Relaxed structures: Imma BaAg2(011) on Pnma LaGaO3(100)

3 cells of BaAg2(011) on 2 of LaGaO3(100), with [3-11] along [01-1]; the film is strained by +4.7% and −4.7% in the plane and −0.1% along its normal. The learned potential PET-MAD placed the film on the substrate, for up to three pairs of terminations. DFT then relaxed up to 6 Å on each side of the interface, with the rest of the substrate held and the rest of the film rigid, and the same atoms of each slab alone.

The interface (24 Ag, 12 Ba, 28 Ga, 28 La and 84 O atoms), relaxed in r2SCAN+rVV10:
176
Lattice="5.5103 7.7711 0 -5.5103 7.7711 0 0 0 43.2" pbc="T T F"
O 1.032 3.967 6.69
O -4.482 7.688 6.69
O 1.028 7.688 6.69
O 1.032 11.738 6.69
La 0.16 1.944 7.537
O -2.346 5.83 7.542
O 3.164 5.83 7.542
La 0.16 9.715 7.537
Ga 2.615 3.963 7.732
Ga -2.897 7.696 7.731
Ga 2.613 7.696 7.731
O -2.915 9.71 7.718
O 2.596 9.71 7.718
Ga 2.615 11.734 7.732
La 0.061 5.83 7.753
La 0.061 13.601 7.753
O -1.219 3.667 8.788
O -1.217 7.99 8.792
O 4.293 7.99 8.792
O -1.219 11.438 8.788
O 1.589 4.148 9.325
O -3.923 7.505 9.323
O 1.587 7.505 9.323
O 1.589 11.919 9.325
La -2.67 9.713 10.246
La 2.841 9.713 10.246
O 0.347 1.943 10.387
Ga -0.003 3.898 10.406
O -0.358 5.828 10.396
Ga -0.002 7.759 10.406
O 0.347 9.714 10.387
Ga -0.002 11.669 10.406
O -0.358 13.599 10.396
Ga -0.002 15.531 10.406
La -2.761 5.828 10.6
La 2.749 5.828 10.6
O -1.505 3.598 11.65
O -1.505 8.057 11.65
O 4.005 8.057 11.65
O -1.505 11.369 11.65
O 1.233 4.173 11.952
O -4.277 7.484 11.952
O 1.233 7.484 11.952
O 1.233 11.944 11.952
La -0.028 1.943 13.056
O -2.374 5.828 13.128
O 3.137 5.828 13.128
La -0.028 9.714 13.056
Ga -2.755 3.886 13.178
Ga 2.755 3.886 13.178
Ga -2.755 7.771 13.178
Ga 2.755 7.771 13.178
O -3.137 9.714 13.227
O 2.374 9.714 13.227
La 0.028 5.828 13.3
La 0.028 13.6 13.3
O -1.233 3.599 14.404
O -1.233 8.058 14.404
O 4.277 8.058 14.404
O -1.233 11.37 14.404
O 1.522 4.173 14.697
O -3.988 7.484 14.697
O 1.522 7.484 14.697
O 1.522 11.944 14.697
La -2.727 9.714 15.801
La 2.784 9.714 15.801
Ga 0 0 15.923
Ga 0 3.886 15.923
O -0.382 5.828 15.874
Ga 0 7.771 15.923
Ga 0 11.657 15.923
O -0.382 13.6 15.874
O 0.382 1.943 15.973
La -2.784 5.828 16.045
La 2.727 5.828 16.045
O 0.382 9.714 15.973
O -1.522 3.599 17.149
O -1.522 8.058 17.149
O 3.988 8.058 17.149
O -1.522 11.37 17.149
O 1.233 4.173 17.442
O -4.277 7.484 17.442
O 1.233 7.484 17.442
O 1.233 11.944 17.442
La -0.028 1.943 18.547
La -0.028 9.714 18.547
O -2.374 5.828 18.619
O 3.137 5.828 18.619
Ga -2.755 3.886 18.669
Ga 2.755 3.886 18.669
Ga -2.755 7.771 18.669
Ga 2.755 7.771 18.669
O -3.137 9.714 18.718
O 2.374 9.714 18.718
La 0.028 5.828 18.79
La 0.028 13.6 18.79
O 4.3 8.035 19.85
O -1.223 3.595 19.864
O -1.217 8.058 19.86
O -1.213 11.365 19.881
O 1.543 4.174 20.225
O -3.999 7.479 20.222
O 1.532 7.511 20.217
O 1.519 11.962 20.214
La 2.807 9.613 21.247
La -2.758 9.796 21.209
O -0.363 5.816 21.311
O 0.362 1.925 21.443
Ga -0.003 3.882 21.439
Ga -0.038 7.787 21.442
Ga 5.491 7.771 21.406
Ga 0.005 11.657 21.418
La -2.756 5.832 21.517
O 0.405 9.754 21.491
O -0.391 13.576 21.476
La 2.543 5.911 21.769
O -1.591 3.526 22.508
O -1.647 8.153 22.457
O 4.01 7.953 22.612
O -1.527 11.401 22.669
O 1.188 4.075 23.034
O 1.084 7.511 22.986
O -4.307 7.509 23.11
O 1.225 11.954 23.128
La -0.129 1.883 24.024
O -2.304 5.883 23.986
Ga -2.603 7.8 24.019
Ga -2.534 4.003 24.063
La 0.111 9.766 24.052
La -0.294 13.676 24.058
Ga -2.66 11.434 24.228
O 2.772 5.556 24.503
O -3.26 9.625 24.482
La 0.187 5.927 24.645
O 2.487 10.002 24.654
O -1.075 7.958 25.15
O -0.952 3.884 25.193
Ga 2.649 8.147 25.288
O 4.495 7.841 25.403
O -1.151 11.319 25.433
Ba 3.599 5.602 27.147
Ba -2.054 8.996 27.152
Ba -2.053 3.223 27.322
Ag 1.272 8.342 27.555
Ag -4.126 5.983 27.663
Ag 1.152 3.393 27.842
Ag 0.272 0.735 28.434
Ag 0.262 5.937 28.452
Ag 0.374 11.007 28.532
Ag -2.225 5.935 29.727
Ag 3.213 8.454 29.672
Ag -2.194 11.135 29.816
Ag 2.171 5.907 30.632
Ag -3.317 8.518 30.618
Ba -0.003 8.495 30.725
Ag 2.22 11.087 30.709
Ba 0.031 13.717 30.718
Ba -0.001 3.281 30.806
Ba -2.251 5.896 33.139
Ba 3.259 8.486 33.139
Ba -2.251 11.076 33.139
Ag 1.058 5.9 33.316
Ag -4.453 8.49 33.316
Ag 1.058 11.08 33.316
Ag 0.037 3.309 34.228
Ag 0.037 8.49 34.228
Ag 0.037 13.671 34.228
Ag 3.082 5.895 35.559
Ag -2.429 8.485 35.559
Ag 3.082 11.076 35.559
Ag 2.094 3.303 36.184
Ag -3.417 5.893 36.184
Ag 2.094 8.484 36.184
Ba -0.103 0.713 36.631
Ba -0.103 5.894 36.631
Ba -0.103 11.075 36.631

The strained slab of Imma BaAg2(011) alone (24 Ag and 12 Ba atoms), relaxed in r2SCAN+rVV10:
36
Lattice="5.5103 7.7711 0 -5.5103 7.7711 0 0 0 22.4" pbc="T T F"
Ba 3.337 5.57 6.587
Ba -2.174 8.16 6.587
Ba 3.337 10.75 6.587
Ag 1.149 2.979 6.982
Ag 1.149 8.16 6.982
Ag 1.149 13.341 6.982
Ag 0.14 0.389 7.621
Ag 0.14 5.57 7.621
Ag 0.139 10.75 7.621
Ag -2.325 5.569 8.939
Ag 3.186 8.159 8.939
Ag -2.325 10.75 8.939
Ag 2.13 5.568 9.869
Ag -3.381 8.159 9.869
Ag 2.13 10.749 9.869
Ba -0.043 2.977 10.014
Ba -0.043 8.158 10.014
Ba -0.043 13.339 10.014
Ba -2.348 5.564 12.35
Ba 3.163 8.155 12.35
Ba -2.348 10.745 12.35
Ag 0.961 5.568 12.527
Ag -4.549 8.159 12.527
Ag 0.961 10.749 12.527
Ag -0.059 2.978 13.439
Ag -0.059 8.158 13.439
Ag -0.06 13.339 13.439
Ag 2.985 5.564 14.77
Ag -2.525 8.154 14.77
Ag 2.985 10.744 14.77
Ag 1.997 2.971 15.395
Ag -3.513 5.562 15.395
Ag 1.997 8.152 15.395
Ba -0.2 0.382 15.842
Ba -0.2 5.562 15.842
Ba -0.2 10.743 15.842

The interface (24 Ag, 12 Ba, 28 Ga, 28 La and 84 O atoms), relaxed in r2SCAN+rVV10:
176
Lattice="5.5103 7.7711 0 -5.5103 7.7711 0 0 0 43.2" pbc="T T F"
O -0.766 7.749 6.718
O 4.745 7.749 6.718
O 1.026 3.901 6.764
O 1.026 11.672 6.764
La 0.128 1.846 7.747
O -2.561 5.832 7.711
O 2.949 5.832 7.711
Ga -2.393 7.728 7.7
Ga 3.117 7.728 7.7
O -2.973 9.539 7.672
O 2.537 9.539 7.672
La 0.128 9.618 7.747
Ga 2.582 3.889 7.784
La 0.034 5.755 7.801
Ga 2.582 11.66 7.784
La 0.034 13.526 7.801
O -1.255 3.638 8.729
O -1.255 11.409 8.729
O -4.211 7.517 9.1
O 1.3 7.517 9.1
O -1.493 7.951 9.322
O 4.018 7.951 9.322
O 1.591 4.049 9.412
O 1.591 11.82 9.412
O -0.376 5.77 10.444
La -2.731 9.695 10.406
La 2.779 9.695 10.406
O -0.376 13.541 10.444
O 0.307 1.94 10.497
Ga 0.008 3.883 10.526
Ga -0.02 7.729 10.516
O 0.307 9.711 10.497
Ga 0.008 11.655 10.526
Ga -0.02 15.5 10.516
La -2.794 5.895 10.559
La 2.716 5.895 10.559
O -1.53 3.593 11.698
O -1.53 11.364 11.698
O -1.465 8.053 11.847
O 4.046 8.053 11.847
O 1.233 4.173 12.026
O -4.277 7.484 12.026
O 1.233 7.484 12.026
O 1.233 11.944 12.026
La -0.028 1.943 13.13
La -0.028 9.714 13.13
O -2.374 5.828 13.203
O 3.137 5.828 13.203
Ga -2.755 3.886 13.252
Ga 2.755 3.886 13.252
Ga -2.755 7.771 13.252
Ga 2.755 7.771 13.252
O -3.137 9.714 13.302
O 2.374 9.714 13.302
La 0.028 5.828 13.374
La 0.028 13.6 13.374
O -1.233 3.599 14.478
O -1.233 8.058 14.478
O 4.277 8.058 14.478
O -1.233 11.37 14.478
O 1.522 4.173 14.771
O -3.988 7.484 14.771
O 1.522 7.484 14.771
O 1.522 11.944 14.771
O -0.382 5.828 15.948
La -2.727 9.714 15.876
La 2.784 9.714 15.876
O -0.382 13.6 15.948
Ga 0 0 15.998
O 0.382 1.943 16.047
Ga 0 3.886 15.998
Ga 0 7.771 15.998
O 0.382 9.714 16.047
Ga 0 11.657 15.998
La -2.784 5.828 16.119
La 2.727 5.828 16.119
O -1.522 3.599 17.224
O -1.522 8.058 17.224
O 3.988 8.058 17.224
O -1.522 11.37 17.224
O 1.233 4.173 17.517
O -4.277 7.484 17.517
O 1.233 7.484 17.517
O 1.233 11.944 17.517
La -0.028 1.943 18.621
La -0.028 9.714 18.621
Ga -2.755 3.886 18.743
Ga 2.755 3.886 18.743
O -2.374 5.828 18.693
O 3.137 5.828 18.693
Ga -2.755 7.771 18.743
Ga 2.755 7.771 18.743
O -3.137 9.714 18.793
O 2.374 9.714 18.793
La 0.028 5.828 18.865
La 0.028 13.6 18.865
O -1.208 3.68 19.945
O -1.211 11.38 19.927
O -4.088 7.444 20.113
O -1.317 8.013 20.087
O 4.172 8.041 20.051
O 1.431 7.48 20.174
O 1.561 4.223 20.308
O 1.529 11.977 20.263
La -2.728 9.747 21.349
Ga 0.027 0.056 21.447
O 0.396 1.969 21.354
La 2.774 9.559 21.434
Ga 0.006 3.857 21.504
La -2.727 5.829 21.504
Ga 0.016 7.825 21.529
O 0.357 9.797 21.488
Ga 0.014 11.711 21.451
O -0.384 13.631 21.496
O -0.302 5.808 21.613
La 2.668 5.92 21.687
O -1.607 3.471 22.64
O -3.997 7.601 22.639
O -1.56 11.498 22.626
O 1.398 7.685 22.82
O -1.374 8.142 22.914
O 4.328 8.052 22.943
O 1.22 3.928 23.108
O 1.25 12.042 23.09
Ga -2.866 7.779 24.078
La 0.011 9.932 24.081
La -0.099 13.797 24.139
La 0.073 1.997 24.208
Ga -2.538 4.015 24.202
O -2.329 5.924 24.173
Ga -2.577 11.622 24.241
La 0.198 6.048 24.303
O 2.667 5.68 24.517
O -2.86 9.757 24.566
O 2.144 10.332 25.127
O -0.897 3.867 25.236
O -4.325 7.662 25.292
O -0.964 11.775 25.351
O 0.122 8.115 25.551
Ga 1.871 8.601 26.272
Ba -2.318 8.588 27.138
Ba 3.288 5.643 27.195
Ba -2.113 3.505 27.441
Ag -0.157 0.719 27.753
Ag 0.082 11.125 27.773
Ag 0.037 6.023 27.97
Ag 0.988 3.296 28.536
Ag 0.911 13.735 28.558
Ag 0.907 8.63 28.708
Ag -2.074 6.025 29.838
Ag -1.997 11.081 29.782
Ag 3.464 8.519 29.869
Ag -0.995 13.718 30.741
Ag -0.993 3.373 30.781
Ag -0.981 8.533 30.776
Ba -4.325 8.562 30.815
Ba 1.225 5.897 30.913
Ba 1.203 11.181 30.874
Ba -2.058 5.954 33.246
Ba 3.452 8.544 33.246
Ba -2.058 11.135 33.246
Ag 0.143 3.367 33.422
Ag 0.143 8.548 33.422
Ag 0.143 13.729 33.422
Ag 1.164 5.957 34.335
Ag -4.346 8.548 34.335
Ag 1.164 11.138 34.335
Ag -1.881 3.363 35.666
Ag 3.629 5.953 35.666
Ag -1.881 8.543 35.666
Ag -0.893 5.951 36.291
Ag 4.618 8.542 36.291
Ag -0.893 11.132 36.291
Ba 1.304 3.361 36.737
Ba -4.206 5.952 36.737
Ba 1.304 8.542 36.737
